Relaxed structures: P63/mmc Zr(0001) on P-3m1 Sc2C(0001)

1 cell of Zr(0001) on 1 of Sc2C(0001), with [1-210] along [11-20]; the film is strained by +2.6% and +2.6% in the plane and −1.7% along its normal. The learned potential PET-MAD placed the film on the substrate, for up to three pairs of terminations. DFT then relaxed up to 6 Å on each side of the interface, with the rest of the substrate held and the rest of the film rigid, and the same atoms of each slab alone.

The interface (3 C, 6 Sc and 5 Zr atoms), relaxed in r2SCAN+rVV10:
14
Lattice="3.3222 0 0 -1.6611 2.8771 0 0 0 40.32" pbc="T T F"
Sc 1.676 0.951 7.106
C -1.648 2.87 8.27
Sc 0.016 1.912 9.539
Sc 1.661 0.959 12.561
C 0 0 13.796
Sc 0 1.918 15.03
Sc 1.651 2.737 18.058
C -0.012 1.769 19.291
Sc 1.648 0.802 20.512
Zr -0.007 1.694 23.334
Zr 1.651 0.715 25.779
Zr -0.025 1.664 28.307
Zr 1.64 0.707 30.885
Zr -0.03 1.659 33.275

The slab of P-3m1 Sc2C(0001) alone (3 C and 6 Sc atoms), relaxed in r2SCAN+rVV10:
9
Lattice="3.3222 0 0 -1.6611 2.8771 0 0 0 26.88" pbc="T T F"
Sc 1.676 0.951 6.781
C -1.648 2.87 7.945
Sc 0.016 1.912 9.214
Sc 1.661 0.959 12.236
C 0 0 13.47
Sc 0 1.918 14.705
Sc 1.663 2.803 17.676
C 0 1.84 19.005
Sc 1.665 0.878 20.102

The strained slab of P63/mmc Zr(0001) alone (5 Zr atoms), relaxed in r2SCAN+rVV10:
5
Lattice="3.3222 0 0 -1.6611 2.8771 0 0 0 23.04" pbc="T T F"
Zr -0.016 1.588 6.573
Zr 1.638 0.633 8.944
Zr -0.028 1.599 11.519
Zr 1.636 0.642 14.097
Zr -0.033 1.594 16.486
